Relaxed structures from a DFT study of Fe on Co's site at the basal ⟨a⟩ edge dislocation in Co (P63/mmc)

They can include metastable forms and reference structures, such as a clean host or a free molecule. Learned potentials proposed many of the starting structures, and made any amorphous part.

The defect in the dipole's cell (Co743Fe, net moment 1235.9 μB), relaxed in RPBE with the first 506 atoms held:
744
Lattice="39.1538 0 0 0.0682 24.4975 2.1788 0 0 8.7151" pbc="T T T"
Co 9.427 5.296 0.511
Co 12.111 5.293 0.528
Co 4.012 5.225 0.642
Co 6.728 5.303 0.561
Co 14.832 5.261 0.603
Co 38.115 0.956 0.746
Co 1.569 1.085 0.725
Co 17.309 1.12 0.718
Co 4.181 1.202 0.7
Co 14.694 1.227 0.691
Co 6.795 1.272 0.68
Co 9.428 1.291 0.673
Co 12.07 1.279 0.676
Co 25.227 4.828 0.71
Co 27.77 4.785 0.712
Co 30.311 4.782 0.713
Co 32.853 4.818 0.712
Co 22.678 4.904 0.705
Co 35.397 4.888 0.71
Co 20.113 5.01 0.694
Co 37.952 4.985 0.704
Co 1.378 5.101 0.686
Co 17.511 5.135 0.667
Co 35.516 0.841 0.763
Co 5.88 9.446 0.857
Co 10.704 9.447 0.927
Co 8.297 9.457 0.914
Co 13.114 9.45 0.887
Co 8.098 3.301 1.234
Co 10.758 3.294 1.22
Co 2.815 3.167 1.345
Co 16.056 3.208 1.316
Co 5.452 3.277 1.287
Co 13.414 3.287 1.257
Co 34.178 2.823 1.438
Co 36.756 2.914 1.421
Co 0.197 3.033 1.391
Co 18.688 3.068 1.37
Co 26.546 6.84 1.409
Co 29.05 6.818 1.407
Co 31.555 6.834 1.409
Co 24.046 6.899 1.417
Co 34.058 6.886 1.416
Co 21.556 6.989 1.432
Co 36.555 6.968 1.428
Co 39.034 7.077 1.449
Co 33.972 10.98 1.388
Co 36.426 11.074 1.426
Co 36.335 15.195 1.408
Co 19.091 7.109 1.463
Co 2.326 7.209 1.496
Co 16.668 7.256 1.538
Co 19.27 11.233 1.478
Co 38.873 11.199 1.466
Co 2.159 11.333 1.507
Co 16.831 11.371 1.524
Co 38.774 15.333 1.453
Co 2.073 15.455 1.482
Co 4.541 15.55 1.504
Co 16.923 15.485 1.489
Co 7.018 15.61 1.521
Co 9.498 15.634 1.53
Co 11.977 15.621 1.527
Co 14.454 15.571 1.511
Co 4.726 7.351 1.606
Co 4.603 11.448 1.552
Co 7.053 11.51 1.598
Co 9.497 11.519 1.625
Co 11.937 11.513 1.614
Co 14.385 11.471 1.573
Co 7.105 7.394 1.748
Co 14.284 7.38 1.679
Co 9.499 7.357 1.81
Co 11.901 7.366 1.789
Co 8.084 5.301 2.708
Co 10.768 5.293 2.689
Co 13.466 5.29 2.739
Co 2.685 5.163 2.847
Co 16.184 5.202 2.819
Co 5.364 5.279 2.782
Co 24.104 8.946 2.848
Co 26.58 8.887 2.831
Co 29.059 8.865 2.824
Co 31.539 8.88 2.83
Co 34.017 8.931 2.846
Co 36.408 13.135 2.837
Co 36.248 17.255 2.838
Co 36.815 0.895 2.934
Co 0.264 1.021 2.915
Co 2.875 1.147 2.892
Co 5.487 1.244 2.867
Co 16.001 1.18 2.883
Co 8.109 1.286 2.854
Co 10.75 1.288 2.852
Co 13.384 1.26 2.861
Co 26.499 4.802 2.89
Co 29.041 4.779 2.891
Co 31.582 4.795 2.891
Co 34.124 4.849 2.89
Co 23.953 4.862 2.887
Co 36.673 4.933 2.886
Co 0.084 5.042 2.875
Co 21.398 4.954 2.88
Co 18.818 5.07 2.862
Co 21.639 9.041 2.872
Co 36.488 9.019 2.867
Co 38.945 9.135 2.894
Co 19.189 9.169 2.905
Co 2.234 9.27 2.934
Co 38.848 13.268 2.879
Co 2.138 13.397 2.919
Co 16.854 13.429 2.932
Co 38.682 17.392 2.898
Co 2 17.507 2.923
Co 4.494 17.596 2.936
Co 14.507 17.618 2.94
Co 6.996 17.656 2.944
Co 9.501 17.681 2.947
Co 12.005 17.668 2.946
Co 1.774 21.559 2.94
Co 4.356 21.657 2.92
Co 6.929 21.723 2.91
Co 12.077 21.736 2.91
Co 14.652 21.68 2.919
Co 9.502 21.751 2.907
Co 16.754 9.315 2.956
Co 4.665 9.403 2.997
Co 14.325 9.43 3.032
Co 4.591 13.5 2.958
Co 14.402 13.522 2.971
Co 7.047 13.562 2.987
Co 9.499 13.581 2.998
Co 11.949 13.57 2.994
Co 38.328 21.434 2.974
Co 9.501 9.449 3.107
Co 7.091 9.462 3.068
Co 11.908 9.45 3.091
Co 6.774 3.299 3.437
Co 9.428 3.297 3.399
Co 12.088 3.293 3.412
Co 1.503 3.099 3.549
Co 17.375 3.14 3.523
Co 4.133 3.23 3.496
Co 14.736 3.26 3.465
Co 32.892 2.789 3.622
Co 35.466 2.864 3.609
Co 19.995 3.001 3.57
Co 38.051 2.971 3.586
Co 27.798 6.824 3.586
Co 30.302 6.821 3.586
Co 22.799 6.94 3.602
Co 25.295 6.865 3.591
Co 32.807 6.855 3.591
Co 35.308 6.923 3.6
Co 20.319 7.046 3.622
Co 37.798 7.02 3.615
Co 1.109 7.141 3.646
Co 32.744 10.949 3.552
Co 35.2 11.022 3.585
Co 37.65 11.134 3.625
Co 37.553 15.265 3.612
Co 0.845 15.397 3.647
Co 3.142 19.59 3.646
Co 15.861 19.616 3.647
Co 5.689 19.667 3.643
Co 8.231 19.712 3.642
Co 10.772 19.718 3.642
Co 13.314 19.685 3.644
Co 36.955 23.383 3.635
Co 0.411 23.512 3.613
Co 3.012 23.633 3.595
Co 5.606 23.722 3.579
Co 13.402 23.739 3.573
Co 15.998 23.662 3.589
Co 8.2 23.768 3.565
Co 10.802 23.773 3.561
Co 17.873 7.18 3.671
Co 3.531 7.281 3.721
Co 0.939 11.266 3.665
Co 18.051 11.304 3.68
Co 3.38 11.396 3.708
Co 15.61 11.429 3.727
Co 3.305 15.506 3.672
Co 15.69 15.533 3.68
Co 5.779 15.585 3.692
Co 8.258 15.627 3.706
Co 10.738 15.632 3.709
Co 13.216 15.601 3.699
Co 37.147 19.369 3.677
Co 0.583 19.487 3.654
Co 15.473 7.331 3.782
Co 5.828 11.487 3.755
Co 8.277 11.519 3.794
Co 10.717 11.517 3.803
Co 13.16 11.499 3.775
Co 5.916 7.396 3.861
Co 13.095 7.382 3.925
Co 8.299 7.373 3.97
Co 10.701 7.354 3.988
Co 6.728 5.302 4.919
Co 9.427 5.296 4.868
Co 12.111 5.294 4.886
Co 14.694 1.227 5.049
Co 6.795 1.272 5.037
Co 9.428 1.291 5.031
Co 12.07 1.279 5.034
Co 1.378 5.101 5.043
Co 17.511 5.135 5.024
Co 4.011 5.226 4.999
Co 14.831 5.261 4.96
Co 25.342 8.911 5.017
Co 27.82 8.871 5.004
Co 30.299 8.868 5.004
Co 32.779 8.901 5.016
Co 22.87 8.989 5.038
Co 35.254 8.971 5.035
Co 35.186 13.076 4.993
Co 37.628 13.2 5.037
Co 35.516 0.841 5.121
Co 38.115 0.956 5.104
Co 1.569 1.085 5.083
Co 17.309 1.12 5.075
Co 4.181 1.202 5.058
Co 25.227 4.828 5.067
Co 27.77 4.785 5.07
Co 30.311 4.782 5.07
Co 32.853 4.818 5.07
Co 22.678 4.904 5.063
Co 35.397 4.888 5.068
Co 20.113 5.01 5.052
Co 37.952 4.985 5.061
Co 20.412 9.102 5.065
Co 37.719 9.074 5.058
Co 1.014 9.201 5.09
Co 17.97 9.241 5.106
Co 3.45 9.34 5.14
Co 0.915 13.334 5.078
Co 18.077 13.368 5.088
Co 3.363 13.453 5.117
Co 15.628 13.481 5.131
Co 37.459 17.326 5.054
Co 0.76 17.452 5.092
Co 3.245 17.555 5.109
Co 5.744 17.63 5.119
Co 13.257 17.647 5.123
Co 15.755 17.58 5.113
Co 8.248 17.673 5.125
Co 10.753 17.679 5.126
Co 0.477 21.499 5.134
Co 3.067 21.612 5.108
Co 15.941 21.639 5.106
Co 5.642 21.695 5.093
Co 8.215 21.742 5.087
Co 10.789 21.749 5.087
Co 13.364 21.713 5.092
Co 5.88 9.446 5.214
Co 15.539 9.382 5.171
Co 13.114 9.45 5.245
Co 5.819 13.536 5.153
Co 8.274 13.576 5.174
Co 10.724 13.579 5.176
Co 13.175 13.552 5.164
Co 37.018 21.367 5.176
Co 10.704 9.447 5.285
Co 8.297 9.457 5.272
Co 5.452 3.278 5.645
Co 8.099 3.301 5.591
Co 10.759 3.294 5.577
Co 13.414 3.287 5.615
Co 0.197 3.033 5.748
Co 18.688 3.068 5.727
Co 2.815 3.167 5.703
Co 16.056 3.208 5.674
Co 33.972 10.98 5.746
Co 6.902 23.75 5.75
Co 9.5 23.775 5.739
Co 12.103 23.761 5.744
Co 34.178 2.823 5.795
Co 36.756 2.914 5.778
Co 26.546 6.84 5.767
Co 29.05 6.818 5.765
Co 31.555 6.834 5.767
Co 24.046 6.899 5.774
Co 34.058 6.886 5.774
Co 21.556 6.989 5.789
Co 36.555 6.968 5.786
Co 19.091 7.109 5.82
Co 39.034 7.077 5.806
Co 36.426 11.074 5.784
Co 19.27 11.233 5.835
Co 38.873 11.199 5.823
Co 36.335 15.195 5.766
Co 38.774 15.333 5.81
Co 2.073 15.455 5.839
Co 16.923 15.485 5.847
Co 38.447 19.429 5.842
Co 1.865 19.542 5.828
Co 4.416 19.633 5.823
Co 6.96 19.694 5.821
Co 9.501 19.72 5.82
Co 12.043 19.706 5.822
Co 14.587 19.655 5.824
Co 35.649 23.324 5.827
Co 38.261 23.447 5.803
Co 1.712 23.575 5.783
Co 17.298 23.608 5.777
Co 4.309 23.683 5.766
Co 14.7 23.706 5.76
Co 2.326 7.209 5.854
Co 16.668 7.256 5.895
Co 2.159 11.333 5.865
Co 4.603 11.448 5.91
Co 16.831 11.371 5.882
Co 14.385 11.471 5.93
Co 4.541 15.55 5.861
Co 7.018 15.61 5.879
Co 9.498 15.634 5.888
Co 11.977 15.621 5.884
Co 14.454 15.571 5.869
Co 4.726 7.352 5.964
Co 14.284 7.38 6.036
Co 7.053 11.51 5.956
Co 9.497 11.519 5.982
Co 11.937 11.513 5.972
Co 7.105 7.393 6.106
Co 11.901 7.366 6.147
Co 9.498 7.357 6.167
Co 10.768 5.293 7.047
Co 5.364 5.28 7.14
Co 8.084 5.301 7.065
Co 13.467 5.29 7.097
Co 2.875 1.147 7.249
Co 5.487 1.244 7.225
Co 16.001 1.18 7.24
Co 8.109 1.286 7.211
Co 10.75 1.288 7.21
Co 13.385 1.26 7.218
Co 26.499 4.802 7.247
Co 29.041 4.779 7.249
Co 31.582 4.795 7.249
Co 34.124 4.849 7.248
Co 23.953 4.862 7.244
Co 36.673 4.933 7.244
Co 0.084 5.042 7.233
Co 21.398 4.954 7.237
Co 18.818 5.07 7.22
Co 2.685 5.163 7.205
Co 16.184 5.202 7.176
Co 24.104 8.946 7.205
Co 26.58 8.887 7.188
Co 29.059 8.865 7.181
Co 31.539 8.88 7.188
Co 34.017 8.931 7.204
Co 21.639 9.041 7.229
Co 36.488 9.019 7.225
Co 36.408 13.135 7.194
Co 38.848 13.268 7.237
Co 36.248 17.255 7.195
Co 36.815 0.895 7.292
Co 0.264 1.021 7.273
Co 38.945 9.135 7.252
Co 19.189 9.169 7.262
Co 2.234 9.27 7.291
Co 16.754 9.314 7.314
Co 2.138 13.397 7.276
Co 16.854 13.429 7.289
Co 4.591 13.5 7.315
Co 14.402 13.522 7.328
Co 7.047 13.562 7.345
Co 38.682 17.392 7.256
Co 2 17.507 7.28
Co 4.494 17.596 7.293
Co 14.507 17.618 7.297
Co 6.996 17.656 7.302
Co 9.501 17.681 7.305
Co 12.005 17.668 7.304
Co 38.328 21.434 7.332
Co 1.774 21.558 7.298
Co 4.356 21.658 7.278
Co 6.929 21.723 7.268
Co 12.077 21.736 7.267
Co 14.652 21.68 7.276
Co 9.502 21.751 7.265
Co 4.665 9.403 7.354
Co 14.325 9.43 7.389
Co 7.091 9.461 7.426
Co 11.908 9.45 7.449
Co 9.499 13.581 7.356
Co 11.949 13.57 7.351
Co 9.501 9.449 7.464
Co 6.773 3.299 7.794
Co 9.428 3.296 7.756
Co 12.088 3.293 7.769
Co 14.736 3.26 7.823
Co 19.995 3.001 7.927
Co 38.051 2.971 7.944
Co 1.503 3.099 7.906
Co 17.375 3.14 7.881
Co 4.133 3.23 7.853
Co 27.798 6.824 7.944
Co 30.302 6.821 7.944
Co 25.295 6.865 7.948
Co 32.807 6.855 7.948
Co 32.744 10.949 7.909
Co 35.2 11.022 7.943
Co 5.605 23.722 7.937
Co 13.402 23.739 7.93
Co 15.998 23.662 7.947
Co 8.2 23.768 7.922
Co 10.802 23.773 7.919
Co 32.892 2.789 7.979
Co 35.466 2.864 7.967
Co 22.799 6.94 7.959
Co 35.308 6.923 7.958
Co 20.319 7.046 7.98
Co 37.798 7.02 7.973
Co 1.109 7.141 8.003
Co 17.873 7.18 8.028
Co 37.65 11.134 7.982
Co 0.939 11.266 8.022
Co 18.051 11.304 8.037
Co 37.553 15.265 7.969
Co 0.845 15.397 8.005
Co 3.305 15.506 8.03
Co 15.69 15.532 8.037
Co 5.779 15.585 8.049
Co 37.147 19.368 8.035
Co 0.583 19.487 8.012
Co 3.142 19.59 8.003
Co 15.861 19.616 8.005
Co 5.689 19.667 8
Co 8.231 19.712 7.999
Co 10.772 19.718 8
Co 13.314 19.685 8.001
Co 36.955 23.383 7.993
Co 0.411 23.512 7.971
Co 3.012 23.633 7.953
Co 3.531 7.281 8.078
Co 15.473 7.33 8.139
Co 3.38 11.396 8.066
Co 15.61 11.429 8.085
Co 5.828 11.487 8.112
Co 13.16 11.5 8.132
Co 8.258 15.627 8.063
Co 10.738 15.632 8.067
Co 13.216 15.601 8.056
Co 5.916 7.397 8.218
Co 8.276 11.519 8.152
Co 10.717 11.517 8.16
Co 8.298 7.372 8.327
Co 10.701 7.354 8.346
Co 13.095 7.382 8.282
Co 35.186 13.076 9.35
Co 25.342 8.911 9.374
Co 27.82 8.871 9.362
Co 30.299 8.868 9.361
Co 32.779 8.901 9.373
Co 22.87 8.989 9.395
Co 35.254 8.971 9.392
Co 20.412 9.102 9.423
Co 37.719 9.074 9.416
Co 1.014 9.201 9.448
Co 37.628 13.2 9.395
Co 0.915 13.334 9.435
Co 18.077 13.368 9.446
Co 37.459 17.326 9.411
Co 0.76 17.452 9.449
Co 5.642 21.695 9.45
Co 8.215 21.742 9.444
Co 10.789 21.749 9.444
Co 13.364 21.713 9.449
Co 17.97 9.241 9.464
Co 3.45 9.34 9.498
Co 15.539 9.382 9.529
Co 3.363 13.453 9.475
Co 5.819 13.536 9.511
Co 15.628 13.481 9.489
Co 8.274 13.576 9.531
Co 10.724 13.579 9.534
Co 13.175 13.551 9.521
Co 3.245 17.555 9.466
Co 5.744 17.63 9.477
Co 13.257 17.647 9.48
Co 15.755 17.58 9.471
Co 8.248 17.673 9.482
Co 10.753 17.679 9.484
Co 37.018 21.367 9.533
Co 0.477 21.499 9.492
Co 3.066 21.612 9.465
Co 15.941 21.639 9.463
Co 1.712 23.575 10.14
Co 17.298 23.608 10.134
Co 4.309 23.683 10.124
Co 6.902 23.75 10.108
Co 14.7 23.706 10.117
Co 9.5 23.776 10.097
Co 12.103 23.761 10.102
Co 38.447 19.429 10.2
Co 1.865 19.542 10.185
Co 4.416 19.632 10.18
Co 6.96 19.694 10.178
Co 9.501 19.72 10.178
Co 12.043 19.706 10.179
Co 14.587 19.655 10.181
Co 35.649 23.324 10.184
Co 38.261 23.447 10.16
Co 19.923 0.988 0.741
Co 27.724 0.728 0.791
Co 30.329 0.728 0.792
Co 25.126 0.773 0.777
Co 32.925 0.763 0.779
Co 22.528 0.865 0.76
Co 24.246 15.091 1.343
Co 29.031 2.747 1.447
Co 23.881 2.837 1.431
Co 26.457 2.773 1.443
Co 31.606 2.766 1.446
Co 21.295 2.939 1.408
Co 26.615 10.936 1.364
Co 29.066 10.917 1.356
Co 31.516 10.929 1.363
Co 24.162 10.995 1.392
Co 21.711 11.099 1.434
Co 21.815 15.221 1.414
Co 19.377 15.364 1.459
Co 29.075 17.151 2.546
Co 26.678 17.109 2.576
Co 31.475 17.113 2.584
Co 26.629 12.987 2.749
Co 29.071 12.979 2.729
Co 31.512 12.982 2.747
Co 24.306 17.146 2.719
Co 33.855 17.12 2.712
Co 24.179 13.047 2.794
Co 33.963 13.03 2.791
Co 21.736 13.161 2.842
Co 21.908 17.281 2.842
Co 23.829 0.814 2.948
Co 34.22 0.796 2.95
Co 21.228 0.922 2.93
Co 18.617 1.055 2.909
Co 19.298 13.3 2.887
Co 19.474 17.422 2.902
Co 17 17.534 2.927
Co 17.233 21.588 2.938
Co 26.424 0.745 2.963
Co 29.026 0.724 2.973
Co 31.627 0.74 2.966
Co 22.452 21.328 3.018
Co 35.704 21.3 3.023
Co 19.832 21.465 2.971
Co 25.083 21.238 3.076
Co 27.768 21.213 3.128
Co 30.422 21.204 3.124
Co 33.066 21.208 3.081
Co 27.872 15.046 3.434
Co 30.278 15.046 3.433
Co 27.841 10.922 3.537
Co 30.29 10.919 3.537
Co 32.691 15.041 3.482
Co 25.46 15.051 3.483
Co 25.17 2.8 3.618
Co 27.744 2.755 3.625
Co 30.319 2.752 3.626
Co 22.59 2.884 3.6
Co 22.936 11.042 3.591
Co 25.388 10.96 3.555
Co 20.49 11.164 3.634
Co 35.12 15.127 3.555
Co 23.032 15.15 3.56
Co 20.599 15.294 3.618
Co 21.211 23.413 3.629
Co 18.6 23.546 3.607
Co 18.152 15.427 3.654
Co 34.495 19.244 3.73
Co 23.637 19.263 3.728
Co 21.007 19.396 3.677
Co 18.419 19.517 3.655
Co 26.449 23.217 3.676
Co 29.093 23.212 3.681
Co 31.729 23.222 3.677
Co 23.825 23.296 3.656
Co 34.344 23.276 3.66
Fe 26.393 19.203 3.803
Co 29.123 19.204 3.848
Co 31.771 19.194 3.811
Co 27.878 17.13 4.734
Co 30.281 17.134 4.734
Co 25.481 17.101 4.826
Co 32.668 17.098 4.818
Co 25.404 13.009 4.948
Co 27.851 12.98 4.913
Co 30.29 12.978 4.912
Co 32.737 12.998 4.946
Co 22.956 13.097 4.996
Co 20.517 13.23 5.044
Co 23.105 17.208 4.969
Co 35.047 17.182 4.962
Co 27.724 0.729 5.15
Co 30.327 0.726 5.149
Co 25.127 0.774 5.136
Co 32.924 0.762 5.136
Co 22.529 0.863 5.117
Co 19.923 0.987 5.099
Co 20.695 17.354 5.058
Co 18.24 17.481 5.095
Co 18.53 21.53 5.131
Co 34.386 21.243 5.23
Co 23.784 21.258 5.227
Co 21.142 21.396 5.172
Co 26.423 21.208 5.289
Co 29.081 21.201 5.313
Co 31.743 21.197 5.287
Co 26.668 15.041 5.633
Co 31.483 15.037 5.632
Co 29.075 15.051 5.604
Co 26.615 10.936 5.722
Co 29.066 10.917 5.714
Co 31.516 10.929 5.721
Co 24.161 10.995 5.75
Co 24.246 15.088 5.7
Co 33.905 15.072 5.697
Co 29.031 2.748 5.804
Co 23.881 2.838 5.789
Co 26.457 2.773 5.801
Co 31.605 2.766 5.803
Co 21.295 2.939 5.766
Co 21.712 11.099 5.791
Co 21.816 15.222 5.772
Co 19.377 15.364 5.817
Co 19.707 19.459 5.842
Co 17.137 19.57 5.829
Co 33.038 23.24 5.849
Co 22.522 23.346 5.82
Co 25.137 23.254 5.848
Co 19.905 23.479 5.796
Co 22.318 19.332 5.879
Co 35.833 19.305 5.877
Co 27.768 23.215 5.858
Co 30.411 23.208 5.858
Co 25.011 19.21 5.963
Co 27.761 19.198 6.028
Co 30.431 19.198 6.02
Co 33.135 19.203 5.951
Co 26.678 17.124 6.938
Co 29.081 17.14 6.902
Co 31.478 17.114 6.943
Co 26.629 12.987 7.106
Co 29.07 12.98 7.087
Co 31.512 12.982 7.105
Co 33.962 13.03 7.148
Co 24.296 17.128 7.077
Co 33.857 17.12 7.07
Co 24.179 13.046 7.151
Co 21.736 13.16 7.199
Co 19.298 13.3 7.245
Co 21.907 17.282 7.202
Co 26.425 0.746 7.322
Co 29.026 0.724 7.33
Co 31.627 0.74 7.322
Co 23.828 0.814 7.305
Co 34.22 0.797 7.307
Co 21.227 0.922 7.287
Co 18.616 1.055 7.266
Co 19.473 17.421 7.26
Co 17 17.534 7.285
Co 19.832 21.466 7.327
Co 17.233 21.588 7.295
Co 25.103 21.219 7.444
Co 33.067 21.208 7.437
Co 22.458 21.325 7.377
Co 35.704 21.3 7.38
Co 27.752 21.205 7.491
Co 30.416 21.201 7.484
Co 27.872 15.047 7.79
Co 30.278 15.045 7.791
Co 32.691 15.041 7.84
Co 25.46 15.052 7.842
Co 27.841 10.923 7.895
Co 30.29 10.919 7.894
Co 22.935 11.042 7.949
Co 25.388 10.96 7.912
Co 23.03 15.147 7.919
Co 35.12 15.127 7.913
Co 25.169 2.8 7.975
Co 27.744 2.755 7.982
Co 30.319 2.752 7.983
Co 22.59 2.885 7.958
Co 20.49 11.164 7.992
Co 20.598 15.294 7.975
Co 18.152 15.427 8.012
Co 21.005 19.397 8.034
Co 18.418 19.517 8.013
Co 26.449 23.224 8.034
Co 29.09 23.21 8.037
Co 31.728 23.22 8.034
Co 23.828 23.295 8.012
Co 34.344 23.275 8.018
Co 21.212 23.412 7.986
Co 18.6 23.545 7.964
Co 34.495 19.245 8.088
Co 23.657 19.263 8.085
Co 26.392 19.206 8.168
Co 29.085 19.203 8.201
Co 31.777 19.196 8.168
Co 27.875 17.136 9.085
Co 30.279 17.135 9.091
Co 25.489 17.113 9.174
Co 32.667 17.099 9.176
Co 25.404 13.011 9.306
Co 27.851 12.982 9.271
Co 30.29 12.979 9.27
Co 32.737 12.998 9.304
Co 23.108 17.205 9.326
Co 35.047 17.182 9.32
Co 22.957 13.097 9.355
Co 20.517 13.23 9.401
Co 20.696 17.355 9.415
Co 18.24 17.482 9.453
Co 21.139 21.398 9.528
Co 18.529 21.53 9.488
Co 31.747 21.2 9.642
Co 34.386 21.243 9.587
Co 23.77 21.265 9.584
Co 26.426 21.194 9.664
Co 29.093 21.205 9.67
Co 26.668 15.042 9.989
Co 31.483 15.037 9.989
Co 29.075 15.052 9.964
Co 33.905 15.072 10.054
Co 22.315 19.332 10.23
Co 35.833 19.305 10.235
Co 19.707 19.459 10.2
Co 17.137 19.57 10.187
Co 27.768 23.212 10.214
Co 30.412 23.212 10.216
Co 33.038 23.241 10.207
Co 22.519 23.349 10.178
Co 25.136 23.254 10.2
Co 19.904 23.479 10.154
Co 24.997 19.214 10.288
Co 33.135 19.204 10.309
Co 27.768 19.201 10.359
Co 30.433 19.203 10.368
